Crystal record: RbLuSeTe (Pmm2)

RbLuSeTe was modelled from CsScSeTe (Pmm2; itself a randomly generated crystal) by replacing Sc by Bi, then replacing Bi by Lu, then replacing Cs by Rb.

PBE: plane-wave DFT (VASP), gave the structure
HSE06@PBE: hybrid DFT (GPAW), at the PBE geometry
PET-OMat-S: machine-learned potential, relaxed for itself
TPSS: meta-GGA DFT (VASP), at the PBE geometry

Computing times, on virtual CPUs of a shared server
Method | k-points | One run
PBE (VASP) | 7×6×4 | not given
TPSS (VASP) | 7×6×4 | not given
HSE06@PBE (GPAW) | 4×4×2 | 2 min on 2 CPUs
PET-OMat-S | n/a | under 1 s on 1 CPU
One run is the wall time to compute the 4-atom cell from scratch, at fixed geometry with those k-points, plus any analysis of its bands, orbitals and charges, which differs between methods.

A machine-learned potential finds that this structure, once disturbed, distorts and gains at least 57 meV per atom. Spin-orbit coupling is left out of the properties listed below, though the crystal holds Te.

data_RbLuSeTe
_symmetry_space_group_name_H-M 'Pmm2'
_symmetry_Int_Tables_number 25
_cell_length_a 4.504
_cell_length_b 4.775
_cell_length_c 8.324
_cell_angle_alpha 90
_cell_angle_beta 90
_cell_angle_gamma 90
loop_
_atom_site_label
_atom_site_fract_x
_atom_site_fract_y
_atom_site_fract_z
Lu1 0 0 0.9945
Se1 0.5 0 0.8144
Te1 0 0.5 0.194
Rb1 0.5 0.5 0.5269

Rb has 2 Se at 3.38 and 2 Te at 3.57 Å; Lu has 2 Se at 2.71 and 2 Te at 2.91 Å.

At 0 K, PET-OMat-S finds almost no stiffness against one strain.

Property | Method and value
Band gap (eV) | PBE gives 1.65, HSE06@PBE gives 2.35, TPSS gives 1.99
Formation energy (eV/atom) | PBE gives −1.254, PET-OMat-S gives −1.281
Volume per atom (Å³) | PBE gives 44.75, PET-OMat-S gives 44.57
Harmonic-mean electron mass (m_e) | PBE gives 0.403

In PBE the gap is direct; the valence edge is mainly Te p. Local-orbital PBE in the program CP2K has no result, as it failed a test of convergence.